Relaxed structures from a DFT study of cyclo[CH2CH2CH2CH2CH2] adsorbed on Mo(111)

They can include metastable forms and reference structures, such as a clean host or a free molecule. Learned potentials proposed many of the starting structures, and made any amorphous part.

A slab (C5H10Mo84), relaxed in rev-vdW-DF2 with the first 42 atoms held:
99
Lattice="11.7814 0 0 -5.8907 10.203 0 0 0 27.5" pbc="T T F"
Mo 9.257 0.486 6
Mo 1.683 1.943 6
Mo 5.891 3.401 6
Mo -1.683 4.859 6
Mo 2.525 6.316 6
Mo 6.732 7.774 6
Mo -0.841 9.231 6
Mo 6.732 0.972 6.909
Mo -0.841 2.429 6.909
Mo 3.366 3.887 6.909
Mo 7.574 5.344 6.909
Mo 0 6.802 6.909
Mo 4.208 8.26 6.909
Mo -3.366 9.717 6.909
Mo 0 0 7.818
Mo 4.208 1.458 7.818
Mo 8.415 2.915 7.818
Mo 0.842 4.373 7.818
Mo 5.049 5.83 7.818
Mo -2.525 7.288 7.818
Mo 1.683 8.745 7.818
Mo 9.257 0.486 8.727
Mo 1.683 1.943 8.727
Mo 5.891 3.401 8.727
Mo -1.683 4.859 8.727
Mo 2.525 6.316 8.727
Mo 6.732 7.774 8.727
Mo -0.841 9.231 8.727
Mo 6.732 0.972 9.636
Mo -0.841 2.429 9.636
Mo 3.366 3.887 9.636
Mo 7.574 5.344 9.636
Mo 0 6.802 9.636
Mo 4.208 8.26 9.636
Mo -3.366 9.717 9.636
Mo 0 0 10.545
Mo 4.208 1.458 10.545
Mo 8.415 2.915 10.545
Mo 0.842 4.373 10.545
Mo 5.049 5.83 10.545
Mo -2.525 7.288 10.545
Mo 1.683 8.745 10.545
Mo 9.257 0.486 11.466
Mo 1.682 1.944 11.465
Mo 5.891 3.401 11.466
Mo -1.682 4.859 11.466
Mo 2.524 6.317 11.466
Mo 6.732 7.775 11.465
Mo -0.841 9.231 11.466
Mo 6.729 0.968 12.405
Mo -0.844 2.425 12.401
Mo 3.365 3.882 12.403
Mo 7.571 5.339 12.405
Mo -0.002 6.798 12.402
Mo 4.205 8.255 12.402
Mo -3.368 9.713 12.4
Mo 11.776 0 13.287
Mo 4.201 1.457 13.28
Mo 8.411 2.914 13.284
Mo 0.837 4.372 13.288
Mo 5.043 5.83 13.283
Mo -2.53 7.287 13.287
Mo 1.678 8.745 13.288
Mo 9.249 0.484 14.303
Mo 1.675 1.943 14.3
Mo 5.883 3.4 14.289
Mo -1.69 4.858 14.3
Mo 2.517 6.315 14.302
Mo 6.724 7.772 14.3
Mo -0.849 9.229 14.3
Mo 6.724 0.972 15.024
Mo -0.847 2.428 15.024
Mo 3.362 3.883 15.025
Mo 7.564 5.339 15.022
Mo -0.007 6.8 15.024
Mo 4.201 8.258 15.024
Mo -3.374 9.714 15.023
Mo 4.18 1.441 15.747
Mo 8.415 2.908 15.744
Mo 0.834 4.369 15.74
Mo 5.032 5.839 15.745
Mo -2.536 7.284 15.738
Mo 1.673 8.745 15.74
Mo 5.882 10.2 15.741
H 5.064 2.07 17.789
H 7.452 3.618 17.946
H 5.583 4.883 17.89
H 3.618 3.821 18.746
H 7.144 1.415 18.863
C 5.07 2.166 18.906
C 5.717 4.492 18.929
C 6.996 3.621 18.965
H 4.488 1.331 19.321
C 6.536 2.199 19.341
C 4.545 3.555 19.276
H 7.768 4.016 19.639
H 5.772 5.373 19.581
H 6.599 2.05 20.432
H 4.334 3.59 20.358

A slab (C5H10Mo84), relaxed in rev-vdW-DF2 with the first 42 atoms held:
99
Lattice="11.7814 0 0 -5.8907 10.203 0 0 0 27.5" pbc="T T F"
Mo 9.257 0.486 6
Mo 1.683 1.943 6
Mo 5.891 3.401 6
Mo -1.683 4.859 6
Mo 2.525 6.316 6
Mo 6.732 7.774 6
Mo -0.841 9.231 6
Mo 6.732 0.972 6.909
Mo -0.841 2.429 6.909
Mo 3.366 3.887 6.909
Mo 7.574 5.344 6.909
Mo 0 6.802 6.909
Mo 4.208 8.26 6.909
Mo -3.366 9.717 6.909
Mo 0 0 7.818
Mo 4.208 1.458 7.818
Mo 8.415 2.915 7.818
Mo 0.842 4.373 7.818
Mo 5.049 5.83 7.818
Mo -2.525 7.288 7.818
Mo 1.683 8.745 7.818
Mo 9.257 0.486 8.727
Mo 1.683 1.943 8.727
Mo 5.891 3.401 8.727
Mo -1.683 4.859 8.727
Mo 2.525 6.316 8.727
Mo 6.732 7.774 8.727
Mo -0.841 9.231 8.727
Mo 6.732 0.972 9.636
Mo -0.841 2.429 9.636
Mo 3.366 3.887 9.636
Mo 7.574 5.344 9.636
Mo 0 6.802 9.636
Mo 4.208 8.26 9.636
Mo -3.366 9.717 9.636
Mo 0 0 10.545
Mo 4.208 1.458 10.545
Mo 8.415 2.915 10.545
Mo 0.842 4.373 10.545
Mo 5.049 5.83 10.545
Mo -2.525 7.288 10.545
Mo 1.683 8.745 10.545
Mo 9.258 0.486 11.465
Mo 1.683 1.944 11.465
Mo 5.891 3.402 11.466
Mo -1.682 4.86 11.465
Mo 2.525 6.317 11.466
Mo 6.733 7.775 11.465
Mo -0.841 9.231 11.466
Mo 6.731 0.968 12.405
Mo -0.844 2.425 12.4
Mo 3.365 3.883 12.405
Mo 7.572 5.339 12.403
Mo -0.002 6.798 12.402
Mo 4.206 8.255 12.401
Mo -3.368 9.712 12.401
Mo 11.776 -0.001 13.287
Mo 4.202 1.456 13.284
Mo 8.411 2.915 13.28
Mo 0.837 4.372 13.287
Mo 5.045 5.83 13.284
Mo -2.53 7.286 13.288
Mo 1.678 8.745 13.288
Mo 9.249 0.483 14.3
Mo 1.675 1.942 14.3
Mo 5.883 3.399 14.288
Mo -1.69 4.856 14.3
Mo 2.516 6.314 14.3
Mo 6.725 7.772 14.302
Mo -0.849 9.228 14.302
Mo 6.725 0.972 15.024
Mo -0.848 2.426 15.023
Mo 3.364 3.883 15.022
Mo 7.566 5.338 15.024
Mo -0.007 6.798 15.024
Mo 4.2 8.258 15.023
Mo -3.373 9.714 15.024
Mo 4.192 1.442 15.743
Mo 8.428 2.912 15.749
Mo 0.833 4.368 15.738
Mo 5.038 5.839 15.745
Mo -2.536 7.281 15.74
Mo 1.671 8.744 15.739
Mo 5.882 10.2 15.741
H 7.25 2.862 17.722
H 5.09 4.679 17.885
H 4.406 2.528 17.998
H 7.3 5.124 18.7
H 6.099 1.027 18.817
C 7.229 2.922 18.842
C 5.257 4.308 18.926
C 4.817 2.825 18.992
H 8.222 2.641 19.221
C 6.765 4.325 19.238
C 6.089 2.013 19.309
H 4.672 4.966 19.584
H 4.008 2.649 19.714
H 6.933 4.476 20.317
H 6.177 1.843 20.395

A slab (C5H10Mo84), relaxed in rev-vdW-DF2 with the first 42 atoms held:
99
Lattice="11.7814 0 0 -5.8907 10.203 0 0 0 27.5" pbc="T T F"
Mo 9.257 0.486 6
Mo 1.683 1.943 6
Mo 5.891 3.401 6
Mo -1.683 4.859 6
Mo 2.525 6.316 6
Mo 6.732 7.774 6
Mo -0.841 9.231 6
Mo 6.732 0.972 6.909
Mo -0.841 2.429 6.909
Mo 3.366 3.887 6.909
Mo 7.574 5.344 6.909
Mo 0 6.802 6.909
Mo 4.208 8.26 6.909
Mo -3.366 9.717 6.909
Mo 0 0 7.818
Mo 4.208 1.458 7.818
Mo 8.415 2.915 7.818
Mo 0.842 4.373 7.818
Mo 5.049 5.83 7.818
Mo -2.525 7.288 7.818
Mo 1.683 8.745 7.818
Mo 9.257 0.486 8.727
Mo 1.683 1.943 8.727
Mo 5.891 3.401 8.727
Mo -1.683 4.859 8.727
Mo 2.525 6.316 8.727
Mo 6.732 7.774 8.727
Mo -0.841 9.231 8.727
Mo 6.732 0.972 9.636
Mo -0.841 2.429 9.636
Mo 3.366 3.887 9.636
Mo 7.574 5.344 9.636
Mo 0 6.802 9.636
Mo 4.208 8.26 9.636
Mo -3.366 9.717 9.636
Mo 0 0 10.545
Mo 4.208 1.458 10.545
Mo 8.415 2.915 10.545
Mo 0.842 4.373 10.545
Mo 5.049 5.83 10.545
Mo -2.525 7.288 10.545
Mo 1.683 8.745 10.545
Mo 9.257 0.487 11.465
Mo 1.684 1.942 11.467
Mo 5.892 3.402 11.465
Mo -1.684 4.859 11.465
Mo 2.525 6.316 11.466
Mo 6.733 7.775 11.465
Mo -0.841 9.232 11.466
Mo 6.732 0.967 12.401
Mo -0.842 2.425 12.399
Mo 3.362 3.882 12.405
Mo 7.571 5.34 12.401
Mo -0.002 6.796 12.404
Mo 4.206 8.254 12.403
Mo -3.369 9.712 12.403
Mo 4.203 1.457 13.285
Mo 8.414 2.914 13.289
Mo 0.834 4.367 13.277
Mo 5.045 5.83 13.284
Mo -2.529 7.287 13.286
Mo 1.677 8.745 13.286
Mo 5.883 10.202 13.289
Mo 9.249 0.484 14.305
Mo 1.675 1.943 14.295
Mo 5.89 3.399 14.296
Mo -1.685 4.858 14.295
Mo 2.516 6.313 14.284
Mo 6.724 7.771 14.303
Mo -0.851 9.233 14.301
Mo 6.727 0.972 15.023
Mo -0.844 2.431 15.029
Mo 3.359 3.885 15.016
Mo 7.571 5.341 15.024
Mo -0.002 6.794 15.019
Mo 4.196 8.251 15.025
Mo -3.375 9.717 15.024
Mo 4.205 1.457 15.734
Mo 8.41 2.913 15.741
Mo 5.048 5.826 15.745
Mo -2.533 7.287 15.736
Mo 1.67 8.744 15.738
Mo 5.879 10.196 15.739
Mo 0.814 4.343 15.775
H 1.829 3.502 17.658
H 0.351 5.463 17.771
H 3.633 5.541 17.778
H 1.924 7.144 18.217
C 1.645 3.881 18.7
C 0.912 5.242 18.716
C 3.336 5.583 18.854
H 3.784 3.425 19.001
C 1.996 6.322 18.955
H 1.082 3.08 19.2
C 3.024 4.158 19.317
H 4.152 6.069 19.408
H 0.132 5.263 19.492
H 1.878 6.772 19.952
H 2.959 4.121 20.418

A slab (C5H10Mo84), relaxed in rev-vdW-DF2 with the first 42 atoms held:
99
Lattice="11.7814 0 0 -5.8907 10.203 0 0 0 27.5" pbc="T T F"
Mo 9.257 0.486 6
Mo 1.683 1.943 6
Mo 5.891 3.401 6
Mo -1.683 4.859 6
Mo 2.525 6.316 6
Mo 6.732 7.774 6
Mo -0.841 9.231 6
Mo 6.732 0.972 6.909
Mo -0.841 2.429 6.909
Mo 3.366 3.887 6.909
Mo 7.574 5.344 6.909
Mo 0 6.802 6.909
Mo 4.208 8.26 6.909
Mo -3.366 9.717 6.909
Mo 0 0 7.818
Mo 4.208 1.458 7.818
Mo 8.415 2.915 7.818
Mo 0.842 4.373 7.818
Mo 5.049 5.83 7.818
Mo -2.525 7.288 7.818
Mo 1.683 8.745 7.818
Mo 9.257 0.486 8.727
Mo 1.683 1.943 8.727
Mo 5.891 3.401 8.727
Mo -1.683 4.859 8.727
Mo 2.525 6.316 8.727
Mo 6.732 7.774 8.727
Mo -0.841 9.231 8.727
Mo 6.732 0.972 9.636
Mo -0.841 2.429 9.636
Mo 3.366 3.887 9.636
Mo 7.574 5.344 9.636
Mo 0 6.802 9.636
Mo 4.208 8.26 9.636
Mo -3.366 9.717 9.636
Mo 0 0 10.545
Mo 4.208 1.458 10.545
Mo 8.415 2.915 10.545
Mo 0.842 4.373 10.545
Mo 5.049 5.83 10.545
Mo -2.525 7.288 10.545
Mo 1.683 8.745 10.545
Mo 9.256 0.487 11.465
Mo 1.683 1.944 11.466
Mo 5.892 3.402 11.466
Mo -1.683 4.86 11.466
Mo 2.525 6.317 11.465
Mo 6.733 7.773 11.465
Mo -0.841 9.232 11.465
Mo 6.73 0.967 12.402
Mo -0.842 2.424 12.405
Mo 3.364 3.881 12.405
Mo 7.572 5.34 12.402
Mo -0.002 6.798 12.402
Mo 4.206 8.255 12.4
Mo -3.368 9.713 12.403
Mo 4.203 1.456 13.284
Mo 8.411 2.914 13.288
Mo 0.836 4.373 13.283
Mo 5.044 5.829 13.287
Mo -2.53 7.288 13.288
Mo 1.678 8.745 13.287
Mo 5.885 10.201 13.28
Mo 9.249 0.485 14.3
Mo 1.675 1.942 14.289
Mo 5.884 3.4 14.301
Mo -1.691 4.857 14.302
Mo 2.518 6.315 14.3
Mo 6.725 7.771 14.3
Mo -0.849 9.229 14.302
Mo 6.728 0.969 15.024
Mo -0.845 2.425 15.024
Mo 3.357 3.881 15.022
Mo 7.567 5.342 15.024
Mo -0.006 6.8 15.024
Mo 4.201 8.257 15.023
Mo -3.374 9.717 15.025
Mo 4.208 1.45 15.745
Mo 8.408 2.912 15.74
Mo 0.825 4.379 15.744
Mo 5.039 5.826 15.738
Mo -2.535 7.287 15.74
Mo 1.675 8.742 15.741
Mo 5.873 10.18 15.746
H 0.413 0.912 17.826
H 3.054 1.889 17.841
H 1.572 3.588 17.959
H -0.551 2.894 18.843
H -3.504 10.001 18.796
C 0.52 0.969 18.94
C 2.707 1.982 18.9
C 1.65 3.11 18.965
C 1.979 0.687 19.302
C 0.316 2.432 19.34
H 11.576 0.27 19.38
H 3.601 2.185 19.505
H 1.926 3.918 19.656
H 2.062 0.522 20.39
H 0.148 2.494 20.428

A slab (C5H10Mo84), relaxed in rev-vdW-DF2 with the first 42 atoms held:
99
Lattice="11.7814 0 0 -5.8907 10.203 0 0 0 27.5" pbc="T T F"
Mo 9.257 0.486 6
Mo 1.683 1.943 6
Mo 5.891 3.401 6
Mo -1.683 4.859 6
Mo 2.525 6.316 6
Mo 6.732 7.774 6
Mo -0.841 9.231 6
Mo 6.732 0.972 6.909
Mo -0.841 2.429 6.909
Mo 3.366 3.887 6.909
Mo 7.574 5.344 6.909
Mo 0 6.802 6.909
Mo 4.208 8.26 6.909
Mo -3.366 9.717 6.909
Mo 0 0 7.818
Mo 4.208 1.458 7.818
Mo 8.415 2.915 7.818
Mo 0.842 4.373 7.818
Mo 5.049 5.83 7.818
Mo -2.525 7.288 7.818
Mo 1.683 8.745 7.818
Mo 9.257 0.486 8.727
Mo 1.683 1.943 8.727
Mo 5.891 3.401 8.727
Mo -1.683 4.859 8.727
Mo 2.525 6.316 8.727
Mo 6.732 7.774 8.727
Mo -0.841 9.231 8.727
Mo 6.732 0.972 9.636
Mo -0.841 2.429 9.636
Mo 3.366 3.887 9.636
Mo 7.574 5.344 9.636
Mo 0 6.802 9.636
Mo 4.208 8.26 9.636
Mo -3.366 9.717 9.636
Mo 0 0 10.545
Mo 4.208 1.458 10.545
Mo 8.415 2.915 10.545
Mo 0.842 4.373 10.545
Mo 5.049 5.83 10.545
Mo -2.525 7.288 10.545
Mo 1.683 8.745 10.545
Mo 9.258 0.487 11.465
Mo 1.683 1.944 11.466
Mo 5.891 3.402 11.465
Mo -1.683 4.859 11.465
Mo 2.525 6.317 11.466
Mo 6.733 7.774 11.466
Mo -0.842 9.232 11.465
Mo 6.731 0.967 12.4
Mo -0.843 2.425 12.401
Mo 3.364 3.882 12.405
Mo 7.572 5.34 12.401
Mo -0.001 6.798 12.405
Mo 4.205 8.254 12.404
Mo -3.368 9.712 12.402
Mo 4.203 1.457 13.287
Mo 8.41 2.914 13.287
Mo 0.835 4.372 13.283
Mo 5.045 5.83 13.284
Mo -2.529 7.287 13.288
Mo 1.678 8.746 13.279
Mo 5.885 10.201 13.288
Mo 9.249 0.485 14.299
Mo 1.676 1.94 14.3
Mo 5.882 3.399 14.3
Mo -1.692 4.857 14.302
Mo 2.516 6.315 14.288
Mo 6.725 7.772 14.302
Mo -0.849 9.229 14.299
Mo 6.726 0.969 15.023
Mo -0.849 2.424 15.023
Mo 3.358 3.888 15.022
Mo 7.568 5.341 15.024
Mo -0.004 6.799 15.025
Mo 4.199 8.255 15.024
Mo -3.371 9.714 15.024
Mo 4.197 1.455 15.739
Mo 8.406 2.911 15.741
Mo 0.822 4.359 15.742
Mo 5.051 5.826 15.744
Mo -2.531 7.283 15.74
Mo 5.879 10.197 15.739
Mo 1.668 8.764 15.751
H 2.009 7.565 17.643
H 1.804 4.752 18.008
H 3.929 5.527 17.951
H 0.186 6.373 18.738
H 4.212 7.8 18.686
C 2.016 7.604 18.765
C 2.048 5.202 19
C 3.506 5.72 18.966
H 1.669 8.596 19.09
C 3.429 7.238 19.22
C 1.158 6.435 19.253
H 1.891 4.403 19.737
H 4.167 5.199 19.673
H 0.958 6.551 20.331
H 3.536 7.455 20.296
